Relaxed structures from a DFT study of these cases:
- (2,4-dimethylpentadienyl)(ethylcyclopentadienyl)ruthenium adsorbed on a full inhibitor layer of bis(dimethylamino)dimethylsilane (bound by SiMe2(NMe2)2 + H* → SiC4H12N* + C2H7N; 2.1 per nm²) on amorphous SiO2 with 4.1 OH per nm²
- the reaction O-H* + Ru(EtCp)(dmpd) → O-Ru(EtCp)* + Hdmpd (Ru(EtCp)(dmpd) = (2,4-dimethylpentadienyl)(ethylcyclopentadienyl)ruthenium) at a full inhibitor layer of bis(dimethylamino)dimethylsilane (bound by SiMe2(NMe2)2 + H* → SiC4H12N* + C2H7N; 2.1 per nm²) on amorphous SiO2 with 4.1 OH per nm²
- the reaction O-[C4H12NSi]* + Ru(EtCp)(dmpd) → O-Ru(EtCp)* + [C4H12NSi]dmpd (Ru(EtCp)(dmpd) = (2,4-dimethylpentadienyl)(ethylcyclopentadienyl)ruthenium) at a full inhibitor layer of bis(dimethylamino)dimethylsilane (bound by SiMe2(NMe2)2 + H* → SiC4H12N* + C2H7N; 2.1 per nm²) on amorphous SiO2 with 4.1 OH per nm²
- (2,4-dimethylpentadienyl)(ethylcyclopentadienyl)ruthenium adsorbed on a full inhibitor layer of bis(dimethylamino)dimethylsilane (bound by SiMe2(NMe2)2 + H* → SiC4H12N* + C2H7N; 2.1 per nm²), less one molecule per cell, on amorphous SiO2 with 4.1 OH per nm²
- the reaction O-H* + Ru(EtCp)(dmpd) → O-Ru(EtCp)* + Hdmpd (Ru(EtCp)(dmpd) = (2,4-dimethylpentadienyl)(ethylcyclopentadienyl)ruthenium) at a full inhibitor layer of bis(dimethylamino)dimethylsilane (bound by SiMe2(NMe2)2 + H* → SiC4H12N* + C2H7N; 2.1 per nm²), less one molecule per cell, on amorphous SiO2 with 4.1 OH per nm²
- the reaction O-[C4H12NSi]* + Ru(EtCp)(dmpd) → O-Ru(EtCp)* + [C4H12NSi]dmpd (Ru(EtCp)(dmpd) = (2,4-dimethylpentadienyl)(ethylcyclopentadienyl)ruthenium) at a full inhibitor layer of bis(dimethylamino)dimethylsilane (bound by SiMe2(NMe2)2 + H* → SiC4H12N* + C2H7N; 2.1 per nm²), less one molecule per cell, on amorphous SiO2 with 4.1 OH per nm²

They can include metastable forms and reference structures, such as a clean host or a free molecule. Learned potentials proposed many of the starting structures, and made any amorphous part.

A slab (C26H65N3O60RuSi32), relaxed in r2SCAN+rVV10 with the first 34 atoms held:
187
Lattice="12.0481 0 0 -0.1842 12.0409 0 0 0 30" pbc="T T F"
H 6.495 8.504 6
H 1.397 2.37 6.221
H 5.891 4.253 6.189
H 11.44 11.547 6.236
O 0.269 11.591 6.618
O 0.771 2.226 6.933
O 8.161 3.645 7.092
H 10.633 4.226 7.212
Si 6.606 3.958 7.436
Si 6.571 8.685 7.449
Si 0.771 0.764 7.654
O 7.192 10.182 7.744
H 2.94 4.14 7.884
Si 9.444 3.98 8.027
O 5.941 2.668 8.148
O 7.549 7.546 8.092
O 5.076 8.57 8.086
O 2.237 0.405 8.21
O 6.488 5.182 8.481
O 9.145 0.083 8.704
O 11.695 0.874 8.784
O 9.067 5.368 8.81
O 3.884 10.753 8.875
O 9.703 2.679 8.951
Si 7.654 6.183 8.968
Si 7.948 10.878 9.001
Si 3.326 0.06 9.346
Si 10.2 1.178 9.301
Si 4.285 9.267 9.312
O 8.806 9.659 9.647
O 2.968 8.441 9.835
O 6.863 11.426 10.101
O 5.329 9.28 10.562
O 2.308 11.819 10.685
Si 3.001 4.294 9.335
O 2.998 5.891 9.472
O 4.475 1.163 9.664
Si 5.37 2.518 9.676
O 4.37 3.74 9.99
O 1.782 3.607 10.163
O 7.326 6.445 10.531
Si 2.842 7.023 10.582
O 6.532 2.646 10.822
O 10.344 1.102 10.909
Si 9.18 9.471 11.215
O 1.407 6.791 11.308
O 10.666 10.015 11.439
O 11.728 3.257 11.619
O 4.13 7.028 11.586
Si 1.295 3.32 11.685
Si 7.095 11.503 11.697
O 8.999 7.968 11.753
O 9.051 3.157 11.859
Si 4.976 8.392 11.903
O 7.94 0.871 12.041
Si 10.456 2.327 11.981
Si 7.593 2.448 12.05
Si 7.671 7.057 11.984
Si 1.989 0.306 12.117
O 8.151 10.354 12.109
O 1.972 1.934 12.22
O 0.301 11.835 12.323
O 6.403 7.953 12.52
O 1.716 4.574 12.661
Si 11.428 10.59 12.736
O 5.822 11.333 12.677
Si 1.173 6.112 12.771
O 3.983 9.278 12.818
O 7.975 5.947 13.101
O 0.294 9.343 13.208
O 2.733 11.639 13.233
O 11.717 6.107 13.387
O 10.761 1.75 13.464
O 7.069 2.776 13.547
O 1.94 7.17 13.755
O 10.354 11.168 13.821
Si 3.35 10.299 13.899
H 4.899 5.166 14.203
H 7.763 10.094 14.184
Si 1.138 8.502 14.303
Si 5.907 11.322 14.323
Si 10.228 0.605 14.477
O 8.675 0.933 14.712
Si 8.396 5.938 14.685
H 4.754 8.127 14.738
O 2.281 9.505 14.815
O 7.091 10.343 14.829
O 6.142 0.773 14.893
Si 7.342 1.866 14.907
Si 11.259 6.566 14.903
O 9.696 6.917 14.851
O 4.506 10.776 14.903
O 8.864 4.48 15.158
C 4.933 4.972 15.28
O 0.047 7.916 15.342
H 5.545 4.083 15.435
H 1.339 0.815 15.493
H 3.916 4.757 15.614
O 7.225 6.567 15.582
H 8.278 3.918 15.728
C 4.822 8.003 15.815
O 10.952 0.613 15.925
H 2.599 11.92 15.894
O 11.618 5.442 15.991
H 9.808 9.765 15.962
H 4.507 2.189 16.118
Si 5.687 6.429 16.151
H 3.814 8.06 16.218
H 5.408 8.836 16.203
C 1.823 0.228 16.274
O 7.327 2.695 16.269
H 2.457 6.29 16.307
H 1.749 3.29 16.409
N 0.811 11.14 16.664
H 8.676 0.621 17.037
H 0.206 2.729 17.043
C 10.17 9.98 16.968
H 7.297 11.293 17.02
Si 11.215 11.512 17.042
H 2.038 0.897 17.119
C 4.598 2.041 17.182
C 1.045 3.398 17.24
H 2.416 9.89 17.18
Si 0.5 5.163 17.313
C 1.992 6.278 17.294
H 10.769 9.12 17.27
H 4.348 11.865 17.33
H 9.679 2.07 17.376
C 7.875 0.115 17.545
H 1.734 7.308 17.55
H 9.308 10.044 17.633
C 1.506 10.305 17.627
H 9.38 3.779 17.652
C 4.62 0.783 17.82
H 7.245 4.761 17.782
H 10.319 6.887 17.794
N 5.772 6.258 17.87
H 0.876 9.468 17.937
H 4.789 4.141 17.99
H 2.746 5.927 18.005
Ru 6.568 1.76 18.132
C 9.566 2.823 18.144
H 1.566 3.061 18.14
C 4.775 3.073 18.17
C 6.919 5.58 18.425
H 4.41 7.786 18.356
H 1.801 10.862 18.534
H 7.769 6.265 18.578
H 10.528 2.941 18.654
N 11.57 5.471 18.709
C 11.371 0.175 18.771
C 10.8 6.698 18.755
C 5.257 7.253 18.786
C 7.763 0.134 18.944
H -0.002 1.029 18.866
H 11.407 7.581 19.021
H 10.387 0.473 19.126
H 6.023 7.994 19.069
H 6.283 10.465 19.083
C 4.829 1.023 19.212
C 8.527 2.562 19.192
C 4.903 2.438 19.436
H 6.664 5.148 19.397
H 11.555 11.432 19.442
H 10.007 6.616 19.509
C 8.052 1.328 19.672
H 4.914 6.775 19.715
C 7.042 10.979 19.675
H 8.746 4.617 19.837
H 7.86 10.269 19.833
H 4.888 0.269 19.983
H 0.555 4.149 19.971
C 0.062 5.123 20.007
C 8.576 3.631 20.263
H 0.793 5.859 20.386
H 2.975 4.012 20.607
H 7.709 1.316 20.706
H 5.464 4.056 20.696
H 11.303 5.057 20.745
H 6.628 11.233 20.652
C 4.936 3.103 20.771
H 9.433 3.418 20.915
H 7.683 3.655 20.886
C 3.516 3.351 21.287
H 2.958 2.415 21.362
H 5.488 2.482 21.482
H 3.535 3.818 22.273

A slab (C19H53N3O60RuSi32), relaxed in r2SCAN+rVV10 with the first 34 atoms held:
168
Lattice="12.0481 0 0 -0.1842 12.0409 0 0 0 30" pbc="T T F"
H 6.495 8.504 6
H 1.397 2.37 6.221
H 5.891 4.253 6.189
H 11.44 11.547 6.236
O 0.269 11.591 6.618
O 0.771 2.226 6.933
O 8.161 3.645 7.092
H 10.633 4.226 7.212
Si 6.606 3.958 7.436
Si 6.571 8.685 7.449
Si 0.771 0.764 7.654
O 7.192 10.182 7.744
H 2.94 4.14 7.884
Si 9.444 3.98 8.027
O 5.941 2.668 8.148
O 7.549 7.546 8.092
O 5.076 8.57 8.086
O 2.237 0.405 8.21
O 6.488 5.182 8.481
O 9.145 0.083 8.704
O 11.695 0.874 8.784
O 9.067 5.368 8.81
O 3.884 10.753 8.875
O 9.703 2.679 8.951
Si 7.654 6.183 8.968
Si 7.948 10.878 9.001
Si 3.326 0.06 9.346
Si 10.2 1.178 9.301
Si 4.285 9.267 9.312
O 8.806 9.659 9.647
O 2.968 8.441 9.835
O 6.863 11.426 10.101
O 5.329 9.28 10.562
O 2.308 11.819 10.685
Si 3.01 4.296 9.334
O 3.024 5.893 9.466
O 4.475 1.16 9.662
Si 5.368 2.514 9.669
O 4.376 3.737 9.993
O 1.791 3.616 10.165
O 7.32 6.448 10.528
Si 2.855 7.022 10.576
O 6.544 2.631 10.795
O 10.343 1.096 10.907
Si 9.184 9.468 11.214
O 1.416 6.795 11.287
O 10.673 10.005 11.438
O 11.736 3.254 11.603
O 4.132 7.036 11.59
Si 1.301 3.326 11.686
O 9 7.964 11.749
Si 7.096 11.493 11.697
O 9.057 3.157 11.819
Si 4.973 8.401 11.917
Si 10.462 2.331 11.967
Si 7.606 2.441 12.013
Si 7.669 7.06 11.98
Si 1.986 0.307 12.12
O 7.941 0.861 12.053
O 8.155 10.35 12.106
O 1.981 1.937 12.218
O 0.291 11.852 12.31
O 6.403 7.951 12.525
O 1.705 4.587 12.659
Si 11.421 10.607 12.734
O 5.819 11.313 12.67
Si 1.171 6.13 12.751
O 3.983 9.266 12.862
O 7.984 5.938 13.083
O 0.306 9.382 13.228
O 11.699 6.16 13.318
O 2.708 11.629 13.256
O 10.745 1.771 13.455
O 7.079 2.786 13.504
O 1.932 7.188 13.745
O 10.326 11.188 13.794
Si 3.335 10.296 13.936
H 5.283 4.979 14.093
Si 1.132 8.512 14.314
H 7.832 10.172 14.279
Si 5.901 11.307 14.315
Si 10.247 0.624 14.481
Si 8.448 5.869 14.647
O 8.695 0.956 14.776
Si 7.345 1.869 14.848
O 7.065 10.323 14.843
O 6.159 0.772 14.85
Si 11.281 6.554 14.863
O 9.71 6.882 14.858
O 2.264 9.515 14.873
O 4.505 10.778 14.921
H 3.787 5.278 14.962
H 5.016 8.22 14.975
O 8.994 4.409 15.051
C 4.838 5.012 15.092
O 0.033 7.913 15.335
H 4.886 3.997 15.498
H 8.393 3.87 15.618
O 7.269 6.364 15.611
O 11.747 5.37 15.84
O 11.043 0.606 15.88
C 4.946 7.926 16.023
H 9.959 9.479 16.03
H 4.055 1.197 16.086
O 7.286 2.771 16.173
Si 5.724 6.265 16.155
H 3.892 7.951 16.298
H 1.514 0.622 16.581
H 5.486 8.68 16.597
H 8.653 10.521 16.606
H 2.664 5.331 16.764
C 9.652 10.144 16.838
H 0.747 2.814 16.919
H 2.414 11.294 16.864
C 4.367 1.285 17.114
Si 10.842 11.538 17.121
N 0.39 10.897 17.202
C 1.517 11.805 17.228
H 5.707 11.693 17.317
Si 0.284 5.194 17.368
H 2.081 6.89 17.358
H 7.525 4.633 17.52
H 9.63 5.351 17.517
C 2.028 5.809 17.51
H 11.198 3.027 17.596
H 1.58 9.227 17.595
Ru 5.975 2.474 17.711
C 0.184 3.369 17.673
H 9.562 9.539 17.746
C 5.349 0.474 17.758
N 5.862 5.865 17.836
H 11.902 8.963 17.827
H 3.193 3.048 17.874
C 0.654 9.69 17.959
C 3.915 2.266 18.066
H 1.928 0.14 18.241
C 6.819 4.911 18.297
C 9.931 5.835 18.448
N 11.346 6.135 18.419
H 9.565 0.959 18.489
H 2.451 5.585 18.492
H 9.334 6.751 18.548
H 4.466 7.274 18.509
C 10.499 0.414 18.66
H 0.564 3.092 18.66
H 6.322 3.987 18.777
C 5.164 6.54 18.906
H 11.249 1.131 18.994
H 0.79 9.884 19.037
C 5.504 0.969 19.103
H 7.394 5.291 19.149
C 4.594 2.054 19.306
H 9.667 5.165 19.281
H 4.589 5.836 19.524
H 10.142 11.744 19.474
C 11.811 6.748 19.642
H 0.815 7.024 19.564
H 5.868 7.06 19.572
H 6.198 0.589 19.84
H 11.245 7.666 19.846
H 4.04 3.815 20.353
H 11.69 6.091 20.518
C 4.363 2.794 20.58
H 2.357 2.028 20.904
H 5.302 2.877 21.135
C 3.305 2.1 21.442
H 3.618 1.086 21.697
H 3.132 2.648 22.369

A slab (C22H54N2O60RuSi31), relaxed in r2SCAN+rVV10 with the first 34 atoms held:
170
Lattice="12.0481 0 0 -0.1842 12.0409 0 0 0 30" pbc="T T F"
H 6.495 8.504 6
H 1.397 2.37 6.221
H 5.891 4.253 6.189
H 11.44 11.547 6.236
O 0.269 11.591 6.618
O 0.771 2.226 6.933
O 8.161 3.645 7.092
H 10.633 4.226 7.212
Si 6.606 3.958 7.436
Si 6.571 8.685 7.449
Si 0.771 0.764 7.654
O 7.192 10.182 7.744
H 2.94 4.14 7.884
Si 9.444 3.98 8.027
O 5.941 2.668 8.148
O 7.549 7.546 8.092
O 5.076 8.57 8.086
O 2.237 0.405 8.21
O 6.488 5.182 8.481
O 9.145 0.083 8.704
O 11.695 0.874 8.784
O 9.067 5.368 8.81
O 3.884 10.753 8.875
O 9.703 2.679 8.951
Si 7.654 6.183 8.968
Si 7.948 10.878 9.001
Si 3.326 0.06 9.346
Si 10.2 1.178 9.301
Si 4.285 9.267 9.312
O 8.806 9.659 9.647
O 2.968 8.441 9.835
O 6.863 11.426 10.101
O 5.329 9.28 10.562
O 2.308 11.819 10.685
Si 3.023 4.295 9.33
O 3.025 5.891 9.466
O 4.474 1.162 9.661
Si 5.367 2.512 9.663
O 4.39 3.744 9.993
O 1.812 3.586 10.143
O 7.311 6.457 10.521
Si 2.851 7.022 10.574
O 6.562 2.627 10.768
O 10.345 1.083 10.9
Si 9.18 9.482 11.226
O 1.403 6.791 11.268
O 11.744 3.261 11.539
O 10.647 10.037 11.529
O 4.129 7.038 11.588
Si 1.314 3.309 11.662
O 9.003 7.968 11.738
Si 7.084 11.495 11.707
O 9.065 3.163 11.843
Si 10.488 2.328 11.923
Si 4.966 8.405 11.922
O 7.973 0.857 12.019
Si 7.602 2.42 11.991
Si 7.661 7.084 11.963
Si 1.999 0.282 12.138
O 8.13 10.342 12.113
O 1.968 1.918 12.213
O 0.309 11.818 12.35
O 6.403 7.966 12.517
O 1.712 4.578 12.623
Si 1.169 6.119 12.732
O 5.834 11.378 12.725
Si 11.405 10.619 12.834
O 3.994 9.265 12.877
O 7.951 5.952 13.057
O 11.708 6.114 13.327
O 2.727 11.603 13.267
O 10.768 1.822 13.414
O 0.229 9.363 13.359
O 7.046 2.775 13.465
H 9.295 3.848 13.628
H 5.151 5.317 13.676
O 1.937 7.18 13.713
O 10.366 11.268 13.915
Si 3.357 10.278 13.973
H 7.921 10.331 14.332
Si 1.131 8.462 14.363
Si 5.923 11.351 14.384
Si 10.288 0.738 14.527
O 9.227 4.196 14.527
Si 8.537 5.671 14.545
H 4.862 3.917 14.702
C 4.79 5.004 14.66
H 3.737 5.29 14.716
O 8.718 1.047 14.762
Si 7.35 1.919 14.849
H 0.998 2.594 14.917
Si 11.302 6.439 14.9
O 9.715 6.731 14.908
O 2.275 9.477 14.891
O 7.128 10.394 14.876
O 4.538 10.751 14.948
O 6.178 0.811 14.951
H 5.867 8.19 15.094
H 2.37 3.671 15.202
O 0.087 7.767 15.389
C 1.591 3.086 15.692
O 7.391 5.687 15.666
O 11.703 5.198 15.82
H 4.294 7.828 15.814
O 11.133 0.87 15.877
C 5.373 7.697 15.933
Si 5.745 5.884 15.986
H 7.529 3.74 16.13
O 7.22 2.826 16.164
H 2.084 2.303 16.273
H 11.128 1.745 16.371
H 9.61 10.463 16.352
H 7.855 8.459 16.588
Si 0.5 4.146 16.747
H 5.663 8.234 16.838
H 0.36 10.378 16.84
H 4.433 3.492 16.927
C 9.73 9.588 16.972
H 9.713 4.356 17.13
C 8.798 8.526 17.105
H 7.133 11.815 17.404
N 11.351 3.087 17.482
N 5.402 5.256 17.536
H 2.26 5.681 17.562
C 4.871 3.937 17.819
C 10.854 9.324 17.809
C 10.088 3.694 17.909
C 0.057 10.151 17.868
H 8.717 0.659 18.014
C 1.426 5.136 18.016
C 9.322 7.58 18.035
H 9.34 2.916 18.085
H 1.46 8.523 18.137
H 0.785 1.776 18.228
H 5.647 3.253 18.183
C 7.766 0.205 18.3
H 8.871 6.641 18.315
H -0.162 11.124 18.318
C 11.882 2.215 18.537
H 0.763 5.87 18.48
H 6.376 6.87 18.497
C 10.595 8.086 18.476
H 6.249 9.949 18.51
H 7.098 0.999 18.649
H 4.091 4.005 18.588
C 1.209 9.48 18.601
H 2.102 10.107 18.577
H 11.185 1.392 18.719
C 5.96 5.886 18.721
H 10.204 4.274 18.835
H 1.841 4.506 18.805
Ru 8.995 9.457 19.083
H 6.765 5.277 19.158
H 11.255 7.599 19.179
C 6.923 10.023 19.36
C 7.755 11.185 19.353
H -0.016 2.753 19.482
H 5.189 6.015 19.491
H 0.961 9.291 19.647
H 9.687 0.131 20.102
C 8.872 11.297 20.239
H 6.502 9.635 20.277
C 9.421 10.25 21.039
H 11.397 11.139 20.998
C 8.751 8.994 21.176
H 7.713 8.939 21.473
H 9.358 8.199 21.602
C 10.803 10.447 21.599
H 11.33 9.493 21.651
H 10.748 10.843 22.618

A slab (C22H54N2O60RuSi31), relaxed in r2SCAN+rVV10 with the first 34 atoms held:
170
Lattice="12.0481 0 0 -0.1842 12.0409 0 0 0 30" pbc="T T F"
H 6.495 8.504 6
H 1.397 2.37 6.221
H 5.891 4.253 6.189
H 11.44 11.547 6.236
O 0.269 11.591 6.618
O 0.771 2.226 6.933
O 8.161 3.645 7.092
H 10.633 4.226 7.212
Si 6.606 3.958 7.436
Si 6.571 8.685 7.449
Si 0.771 0.764 7.654
O 7.192 10.182 7.744
H 2.94 4.14 7.884
Si 9.444 3.98 8.027
O 5.941 2.668 8.148
O 7.549 7.546 8.092
O 5.076 8.57 8.086
O 2.237 0.405 8.21
O 6.488 5.182 8.481
O 9.145 0.083 8.704
O 11.695 0.874 8.784
O 9.067 5.368 8.81
O 3.884 10.753 8.875
O 9.703 2.679 8.951
Si 7.654 6.183 8.968
Si 7.948 10.878 9.001
Si 3.326 0.06 9.346
Si 10.2 1.178 9.301
Si 4.285 9.267 9.312
O 8.806 9.659 9.647
O 2.968 8.441 9.835
O 6.863 11.426 10.101
O 5.329 9.28 10.562
O 2.308 11.819 10.685
Si 3.02 4.296 9.33
O 3.011 5.89 9.47
O 4.472 1.164 9.66
Si 5.366 2.513 9.663
O 4.39 3.747 9.991
O 1.813 3.584 10.146
O 7.311 6.46 10.521
Si 2.847 7.024 10.578
O 6.555 2.619 10.776
O 10.337 1.075 10.899
Si 9.186 9.483 11.225
O 1.401 6.799 11.282
O 11.737 3.256 11.529
O 10.651 10.039 11.536
O 4.129 7.032 11.585
Si 1.306 3.31 11.662
O 9.006 7.968 11.734
Si 7.087 11.489 11.707
O 9.059 3.159 11.83
Si 10.482 2.323 11.918
Si 4.966 8.4 11.917
O 7.964 0.852 12.042
Si 7.597 2.417 11.998
Si 7.66 7.09 11.963
Si 2 0.285 12.139
O 8.14 10.344 12.111
O 1.966 1.922 12.218
O 0.311 11.823 12.357
O 6.404 7.973 12.516
O 1.693 4.58 12.627
Si 1.16 6.124 12.744
O 5.837 11.348 12.72
Si 11.403 10.628 12.844
O 3.979 9.259 12.858
O 7.954 5.964 13.059
O 11.7 6.126 13.347
O 2.736 11.61 13.268
O 10.759 1.821 13.406
O 0.235 9.373 13.363
O 7.061 2.78 13.477
H 9.31 3.876 13.556
O 1.927 7.179 13.73
O 10.363 11.275 13.927
Si 3.362 10.276 13.958
Si 1.133 8.473 14.369
H 7.959 10.327 14.374
Si 5.947 11.318 14.376
Si 10.312 0.752 14.546
O 9.308 4.225 14.457
Si 8.571 5.669 14.528
O 8.748 1.076 14.829
O 6.212 0.778 14.934
Si 7.355 1.921 14.863
Si 11.287 6.475 14.911
O 9.699 6.783 14.921
O 2.287 9.479 14.89
O 7.134 10.341 14.871
O 4.558 10.715 14.936
H 4.728 6.184 14.989
H 1.436 2.857 15.114
H 5.272 7.854 15.139
H 2.468 4.27 15.363
O 0.078 7.8 15.403
O 7.442 5.596 15.66
C 4.999 6.961 15.709
O 11.226 0.889 15.848
C 1.859 3.519 15.875
O 11.641 5.251 15.871
H 7.281 3.807 16.063
O 7.179 2.846 16.159
H 11.302 1.762 16.343
H 4.116 7.204 16.302
H 2.531 2.923 16.496
H 2.639 11.315 16.635
Si 6.457 6.438 16.739
H 7.591 8.611 16.692
H 1.546 0.458 16.85
Si 0.51 4.324 16.857
H 9.673 3.994 16.956
H 4.156 4.822 17.072
H 4.318 9.38 17.111
C 2.45 0.044 17.308
H 5.346 11.862 17.332
H 3.209 0.828 17.378
C 7.519 7.797 17.418
N 11.492 3.071 17.469
H 8.535 7.444 17.611
H 5.077 3.456 17.723
H 6.933 11.207 17.657
C 10.107 3.434 17.781
H 1.75 6.232 17.799
H 1.35 9.631 17.777
H 9.51 2.528 17.919
C 4.806 4.508 17.889
N 5.973 5.36 17.969
C 6.004 11.537 18.142
C 1.152 5.417 18.217
C 4.589 9.358 18.156
H 7.108 8.208 18.341
H 1.097 2.129 18.388
H 6.902 1.503 18.487
H 11.607 1.315 18.642
C 0.035 2.297 18.568
C 1.956 11.475 18.648
H 10.035 4.03 18.702
C 1.416 10.155 18.729
H 4.227 4.566 18.821
H 0.328 5.874 18.771
C 5.378 10.356 18.815
H 1.777 4.876 18.929
H 3.702 7.427 18.912
H 7.208 3.989 19.007
C 6.489 0.672 19.061
C 6.836 5.02 19.083
H 7.695 5.691 19.124
C 4.261 8.33 19.104
H 0.605 9.918 19.404
H 11.974 2.81 19.532
H 5.577 1.015 19.557
H 3.057 1.083 19.666
Ru 3.342 10.223 19.701
C 2.561 0.127 19.825
H 7.21 0.403 19.835
H 6.294 5.112 20.033
C 5.52 9.946 20.177
C 4.832 8.71 20.35
H 6.05 10.482 20.95
C 2.513 11.604 21.132
H 1.024 9.989 21.191
H 4.737 8.164 21.277
C 2.033 10.292 21.43
H 4.215 1.011 21.68
C 3.499 0.333 22.148
H 2.393 9.879 22.37
H 2.835 0.925 22.785
H 3.861 11.689 22.798

A slab (C22H54N2O60RuSi31), relaxed in r2SCAN+rVV10 with the first 34 atoms held:
170
Lattice="12.0481 0 0 -0.1842 12.0409 0 0 0 30" pbc="T T F"
H 6.495 8.504 6
H 1.397 2.37 6.221
H 5.891 4.253 6.189
H 11.44 11.547 6.236
O 0.269 11.591 6.618
O 0.771 2.226 6.933
O 8.161 3.645 7.092
H 10.633 4.226 7.212
Si 6.606 3.958 7.436
Si 6.571 8.685 7.449
Si 0.771 0.764 7.654
O 7.192 10.182 7.744
H 2.94 4.14 7.884
Si 9.444 3.98 8.027
O 5.941 2.668 8.148
O 7.549 7.546 8.092
O 5.076 8.57 8.086
O 2.237 0.405 8.21
O 6.488 5.182 8.481
O 9.145 0.083 8.704
O 11.695 0.874 8.784
O 9.067 5.368 8.81
O 3.884 10.753 8.875
O 9.703 2.679 8.951
Si 7.654 6.183 8.968
Si 7.948 10.878 9.001
Si 3.326 0.06 9.346
Si 10.2 1.178 9.301
Si 4.285 9.267 9.312
O 8.806 9.659 9.647
O 2.968 8.441 9.835
O 6.863 11.426 10.101
O 5.329 9.28 10.562
O 2.308 11.819 10.685
Si 3.022 4.297 9.33
O 3.015 5.891 9.468
O 4.472 1.164 9.661
Si 5.366 2.513 9.662
O 4.391 3.747 9.99
O 1.815 3.587 10.148
O 7.315 6.458 10.522
Si 2.849 7.023 10.578
O 6.557 2.619 10.771
O 10.341 1.079 10.899
Si 9.185 9.486 11.226
O 1.403 6.792 11.28
O 11.74 3.26 11.529
O 10.649 10.046 11.538
O 4.13 7.033 11.586
Si 1.309 3.308 11.664
O 9.009 7.971 11.732
Si 7.089 11.493 11.706
O 9.06 3.164 11.829
Si 10.483 2.328 11.916
Si 4.969 8.4 11.918
O 7.97 0.856 12.035
Si 7.599 2.42 11.993
Si 7.665 7.091 11.962
Si 2.002 0.283 12.14
O 8.138 10.346 12.11
O 1.966 1.919 12.218
O 0.314 11.82 12.365
O 6.406 7.971 12.515
O 1.699 4.575 12.632
Si 1.165 6.119 12.743
O 5.84 11.365 12.723
Si 11.4 10.629 12.849
O 3.987 9.262 12.861
O 7.967 5.968 13.06
O 2.741 11.609 13.267
O 10.758 1.826 13.404
O 11.706 6.117 13.351
O 0.223 9.369 13.37
O 7.053 2.781 13.469
H 9.308 3.873 13.57
O 1.931 7.179 13.725
O 10.36 11.281 13.932
Si 3.366 10.276 13.961
Si 1.133 8.47 14.367
H 7.984 10.39 14.438
Si 5.945 11.331 14.378
Si 10.306 0.76 14.543
O 9.29 4.22 14.473
Si 8.574 5.675 14.532
O 8.739 1.083 14.818
O 6.207 0.788 14.947
Si 7.349 1.933 14.859
Si 11.302 6.463 14.918
O 9.714 6.772 14.931
O 2.287 9.477 14.882
O 7.129 10.35 14.879
O 4.561 10.721 14.936
H 1.428 2.755 15.208
H 4.702 6.615 15.18
H 5.613 8.125 15.235
H 2.459 4.174 15.423
O 0.088 7.791 15.407
O 7.434 5.629 15.658
O 11.209 0.906 15.851
O 11.668 5.239 15.873
C 5.195 7.324 15.85
C 1.84 3.443 15.951
H 7.276 3.826 16.046
O 7.173 2.865 16.15
H 11.247 1.78 16.353
H 4.439 7.769 16.5
H 2.499 2.87 16.607
H 3.369 0.493 16.654
H 1.598 0.372 16.787
Si 6.58 6.534 16.799
H 8.063 8.472 16.776
H 2.396 10.96 16.819
Si 0.486 4.291 16.888
H 9.65 4.123 16.999
H 4.137 5.131 17.042
C 2.365 12 17.14
H 5.139 10.134 17.239
H 8.274 10.81 17.273
N 11.412 3.079 17.482
H 5.008 3.65 17.477
C 7.802 7.721 17.525
H 9.175 0.338 17.63
H 6.675 0.506 17.606
C 10.056 3.526 17.812
C 4.778 4.676 17.797
H 8.728 7.222 17.82
H 9.402 2.66 17.947
H 1.792 6.136 17.879
N 5.98 5.465 17.988
C 8.374 11.578 18.041
C 1.124 5.362 18.266
C 5.312 10.108 18.306
H 0.951 1.997 18.373
H 7.393 8.244 18.392
C 7.183 0.057 18.464
H 3.849 1.788 18.537
C 2.635 0.023 18.64
C 11.96 2.259 18.572
H 11.397 1.326 18.659
H 10.033 4.114 18.74
H 4.208 4.619 18.732
H 7.156 3.91 18.822
H 0.302 5.866 18.781
H 1.576 10.142 18.87
H 8.904 11.138 18.889
H 1.681 4.783 19.006
C 6.825 4.936 19.041
H 4.043 8.391 18.978
C 6.14 11.016 19.038
H 7.3 0.853 19.205
C 3.388 1.087 19.23
H 7.71 5.56 19.175
C 4.735 9.183 19.223
C 1.927 11.002 19.436
H 11.917 2.781 19.537
Ru 4.061 11.213 19.784
H 5.514 2.416 20.015
H 6.283 4.915 19.994
H 1.347 11.191 20.328
C 6.066 10.634 20.416
C 5.197 9.497 20.533
C 3.865 1.133 20.576
C 4.938 2.137 20.898
H 6.595 11.113 21.227
H 4.493 3.047 21.315
H 4.951 8.966 21.439
C 3.459 0.161 21.54
H 5.621 1.739 21.65
H 2.231 11.978 21.714
H 4.057 0.141 22.448
